Hexagonal Zr3Si5 from first principles

Zr3Si5 was derived from Sc3Si5 (P-62m; itself a constructed crystal) by replacing Sc by Zr.

Our DFT code relaxed the cell in r2SCAN, with our DFT code's soft PAW datasets, plane waves to 500 eV, Gaussian smearing of 0.1 eV. A copy was also relaxed with the hybrid HSE06 (our DFT code).

Computing times, on virtual CPUs of a shared AMD EPYC server
Method | k-points | One run
r2SCAN (our DFT code) | 7×7×9 | 43 s on 1 CPU
MS0 (VASP) | 7×7×9 | not given
LAK (VASP) | 7×7×9 | not given
HSE06 (our DFT code) | 6×6×7 | 47 s on 4 CPUs
One run is the wall time to compute the 8-atom cell from scratch, at fixed geometry with those k-points, plus any analysis of its bands, orbitals and charges, which differs between methods.

The resistivity is only the part that phonons cause in a perfect, ordered crystal, by the Boltzmann equation with harmonic phonons and no thermal expansion. In tests, half of 74 compounds measured 1.1 to 2 times r2SCAN's value, or 1.2 to 2.1 times PBEsol's, in part from their defects. A quarter measured more, carbides often several times as much, and a few about a third less than was computed. With a mean free path under about 3 nm a real metal's resistivity begins to saturate. That is left out, and may be why PBEsol puts titanium's and vanadium's about 25% high. Vanadium's is 60% high in r2SCAN, which makes its coupling too strong. The mean over directions is the inverse of the mean conductivity, and is near a polycrystal's value. HSE06 tends to make a metal's bands too wide and its moments too large, so a GGA is often nearer to measurement.

{"space_group": "P-62m (No. 189)", "abc_angstrom": [6.38, 6.38, 3.79], "angles": [90, 90, 120], "sites": [["Si", "2d", 0.3333, 0.6667, 0.5], ["Si", "3g", 0, 0.744, 0.5], ["Zr", "3f", 0, 0.3527, 0]]}

At 0 K, r2SCAN finds no imaginary vibration in a supercell of 96 atoms.

Property | Method and value
Formation energy (eV/atom) | r2SCAN gives −0.589, HSE06 gives −0.616
Volume per atom (Å³) | r2SCAN gives 16.70, HSE06 gives 16.55
Resistivity from phonons at 300 K (mean over directions), in μΩ cm | r2SCAN gives 54.7

It has no band gap in r2SCAN, and the states at the Fermi level are mainly Zr d and Si p. It has none in HSE06 either. MS0 in the program VASP disagrees on the formation energy, giving −0.417 eV/atom.